Relaxed structures: F-43m SiGe(110) on P213 OsSi(110)

3 cells of SiGe(110) on 2 of OsSi(110), with [1-1-2] along [1-10]; the film is strained by −0.9% and −0.9% in the plane and +0.7% along its normal. The learned potential PET-MAD placed the film on the substrate, for up to three pairs of terminations. DFT then relaxed up to 6 Å on each side of the interface, with the rest of the substrate held and the rest of the film rigid, and the same atoms of each slab alone.

The interface (Ge36H6Os56Si92), relaxed in r2SCAN+rVV10:
190
Lattice="0 6.7093 0 -9.4883 0 0 0 0 60.48" pbc="T T F"
Si -6.626 3.384 6.795
Si -1.882 3.384 6.795
Si -7.579 0.673 7.423
Si -2.835 0.673 7.423
Os -8.927 2.669 7.357
Os -4.183 2.669 7.357
Os -5.261 0.17 8.131
Os -0.517 0.17 8.131
Os -7.592 5.117 8.17
Os -2.848 5.117 8.17
Si -5.136 4.556 8.755
Si -0.392 4.556 8.755
Os -6.537 2.534 9.034
Os -1.793 2.534 9.034
Si -9.061 1.802 9.573
Si -4.317 1.802 9.573
Si -6.682 6.692 10.038
Si -1.938 6.692 10.038
Os -8.917 5.882 10.635
Os -4.173 5.882 10.635
Si -7.507 3.993 10.652
Si -2.763 3.993 10.652
Os -7.691 1.683 11.493
Os -2.947 1.683 11.493
Os -5.323 3.368 11.481
Os -0.579 3.368 11.481
Si -5.153 1.099 12.303
Si -0.409 1.099 12.303
Os -6.522 5.872 12.303
Os -1.778 5.872 12.303
Si -9.079 5.032 12.881
Si -4.335 5.032 12.881
Si -6.707 3.355 13.402
Si -1.963 3.355 13.402
Si -7.525 0.578 13.981
Si -2.781 0.578 13.981
Os -8.894 2.515 13.981
Os -4.15 2.515 13.981
Os -5.338 0 14.82
Os -0.594 0 14.82
Os -7.71 5.032 14.818
Os -2.966 5.032 14.818
Os -6.522 2.517 15.658
Os -1.778 2.517 15.658
Si -5.153 4.454 15.658
Si -0.409 4.454 15.658
Si -9.079 1.677 16.236
Si -4.335 1.677 16.236
Si -6.707 0 16.757
Si -1.963 0 16.757
Si -7.525 3.933 17.335
Si -2.781 3.933 17.335
Os -8.894 5.869 17.335
Os -4.15 5.869 17.335
Os -7.71 1.677 18.173
Os -2.966 1.677 18.173
Os -5.338 3.355 18.175
Os -0.594 3.355 18.175
Si -5.153 1.099 19.012
Si -0.409 1.099 19.012
Os -6.522 5.872 19.012
Os -1.778 5.872 19.012
Si -9.079 5.032 19.591
Si -4.335 5.032 19.591
Si -6.707 3.355 20.112
Si -1.963 3.355 20.112
Si -7.525 0.578 20.69
Si -2.781 0.578 20.69
Os -8.894 2.515 20.69
Os -4.15 2.515 20.69
Os -5.338 0 21.53
Os -0.594 0 21.53
Os -7.71 5.032 21.527
Os -2.966 5.032 21.527
Os -6.522 2.517 22.367
Os -1.778 2.517 22.367
Si -5.153 4.454 22.367
Si -0.409 4.454 22.367
Si -9.079 1.677 22.945
Si -4.335 1.677 22.945
Si -6.707 0 23.466
Si -1.963 0 23.466
Si -7.525 3.933 24.044
Si -2.781 3.933 24.044
Os -8.894 5.869 24.044
Os -4.15 5.869 24.044
Os -7.701 1.668 24.874
Os -2.962 1.669 24.881
Os -5.332 3.36 24.878
Os -0.589 3.354 24.887
Si -5.174 1.078 25.682
Si -0.414 1.076 25.696
Os -6.539 5.858 25.732
Os -1.784 5.869 25.741
Si -9.072 5.037 26.297
Si -4.322 5.049 26.299
Si -6.698 3.253 26.82
Si -2.006 3.269 26.788
Os -8.906 2.443 27.374
Os -4.212 2.438 27.385
Si -7.529 0.512 27.502
Si -2.825 0.484 27.466
Os -7.735 4.934 28.254
Os -2.943 4.908 28.256
Os -5.369 6.66 28.319
Os -0.663 6.704 28.442
Si -5.21 4.388 28.783
Si -0.453 4.389 28.909
Os -1.771 2.531 29.117
Os -6.484 2.446 29.191
Si -4.226 1.567 29.675
Si -9.086 1.803 29.655
Ge -2.18 0.474 30.492
Ge -8.485 5.848 30.501
Si -2.977 3.982 30.613
Si -5.751 6.292 30.725
Si -7.436 1.301 31.134
Ge -5.37 3.822 31.203
Ge -1.867 4.647 32.74
Si -8.96 4.729 32.673
Ge -4.77 0.406 32.834
Si -2.386 0.247 32.866
Ge -8.001 2.533 33.057
Si -5.649 2.611 33.187
Ge -8.075 5.829 34.72
Ge -1.709 1.405 34.839
Si -2.45 3.652 34.83
Si -5.665 5.965 34.783
Si -8.849 1.369 34.904
Ge -4.787 3.776 34.987
Ge -4.865 0.301 36.802
Si -2.487 0.312 36.802
Ge -8.028 2.538 36.802
Si -5.65 2.549 36.802
Si -8.813 4.785 36.802
Ge -1.703 4.774 36.802
Si -8.813 1.431 38.772
Ge -1.703 1.42 38.772
Ge -4.865 3.656 38.772
Si -2.487 3.667 38.772
Ge -8.028 5.893 38.772
Si -5.65 5.904 38.772
Ge -4.865 0.301 40.742
Si -2.487 0.312 40.742
Ge -8.028 2.538 40.742
Si -5.65 2.549 40.742
Si -8.813 4.785 40.742
Ge -1.703 4.774 40.742
Si -8.813 1.431 42.711
Ge -1.703 1.42 42.712
Ge -4.865 3.656 42.712
Si -2.487 3.667 42.711
Ge -8.028 5.893 42.712
Si -5.65 5.904 42.711
Ge -4.865 0.301 44.681
Si -2.487 0.312 44.681
Ge -8.028 2.538 44.681
Si -5.65 2.549 44.681
Si -8.813 4.785 44.681
Ge -1.703 4.774 44.681
Si -8.813 1.431 46.651
Ge -1.703 1.42 46.651
Ge -4.865 3.656 46.651
Si -2.487 3.667 46.651
Ge -8.028 5.893 46.651
Si -5.65 5.904 46.651
Ge -4.869 0.302 48.618
Si -2.489 0.312 48.619
Ge -8.031 2.538 48.618
Si -5.652 2.549 48.619
Si -8.814 4.785 48.619
Ge -1.706 4.774 48.618
Si -8.817 1.429 50.586
Ge -1.708 1.418 50.585
Ge -4.871 3.655 50.585
Si -2.491 3.666 50.586
Ge -8.034 5.891 50.585
Si -5.654 5.902 50.586
Ge -4.859 0.314 52.526
Si -2.494 0.303 52.54
Si -5.657 2.539 52.54
Ge -8.021 2.55 52.526
Si -8.82 4.776 52.54
Ge -1.696 4.787 52.526
H -1.975 1.033 53.734
H -5.137 3.269 53.734
H -8.3 5.506 53.734
H -8.544 1.805 53.765
H -2.218 4.042 53.765
H -5.381 6.278 53.765

The strained slab of F-43m SiGe(110) alone (Ge36H6Si36), relaxed in r2SCAN+rVV10:
78
Lattice="0 6.7093 0 -9.4883 0 0 0 0 38.4" pbc="T T F"
Ge -1.891 1.187 7.621
Ge -5.054 3.424 7.621
Ge -8.217 5.66 7.621
Si -9.121 1.029 8.399
Si -2.795 3.266 8.399
Si -5.958 5.502 8.399
Si -2.524 0.306 9.827
Si -5.687 2.543 9.828
Si -8.85 4.779 9.828
Ge -4.909 0.283 9.903
Ge -8.071 2.52 9.903
Ge -1.746 4.756 9.903
Ge -1.765 1.368 11.848
Ge -4.927 3.604 11.848
Ge -8.09 5.841 11.848
Si -8.87 1.388 11.878
Si -2.544 3.624 11.878
Si -5.707 5.861 11.878
Ge -4.917 0.266 13.838
Si -2.538 0.277 13.838
Ge -8.079 2.502 13.838
Si -5.701 2.513 13.838
Si -8.864 4.75 13.838
Ge -1.754 4.739 13.838
Si -8.864 1.395 15.807
Ge -1.754 1.384 15.808
Ge -4.917 3.62 15.808
Si -2.538 3.631 15.807
Ge -8.079 5.857 15.808
Si -5.701 5.868 15.807
Ge -4.917 0.266 17.777
Si -2.538 0.277 17.777
Ge -8.079 2.502 17.777
Si -5.701 2.513 17.777
Si -8.864 4.75 17.777
Ge -1.754 4.739 17.777
Si -8.864 1.395 19.747
Ge -1.754 1.384 19.747
Ge -4.917 3.62 19.747
Si -2.538 3.631 19.747
Ge -8.079 5.857 19.747
Si -5.701 5.868 19.747
Ge -4.917 0.266 21.717
Si -2.538 0.277 21.717
Ge -8.079 2.502 21.717
Si -5.701 2.513 21.717
Si -8.864 4.75 21.717
Ge -1.754 4.739 21.717
Si -8.864 1.395 23.687
Ge -1.754 1.384 23.687
Ge -4.917 3.62 23.687
Si -2.538 3.631 23.687
Ge -8.079 5.857 23.687
Si -5.701 5.868 23.687
Ge -4.92 0.266 25.654
Si -2.54 0.277 25.654
Ge -8.082 2.502 25.654
Si -5.703 2.513 25.654
Si -8.866 4.749 25.654
Ge -1.757 4.739 25.654
Si -8.868 1.393 27.622
Ge -1.76 1.383 27.621
Ge -4.922 3.619 27.621
Si -2.542 3.63 27.622
Ge -8.085 5.856 27.621
Si -5.705 5.866 27.622
Ge -4.91 0.278 29.561
Si -2.545 0.268 29.575
Ge -8.072 2.515 29.561
Si -5.708 2.504 29.575
Si -8.871 4.74 29.575
Ge -1.747 4.751 29.561
H -2.026 0.998 30.77
H -8.595 1.77 30.801
H -5.188 3.234 30.77
H -2.269 4.006 30.801
H -8.351 5.47 30.77
H -5.432 6.243 30.801
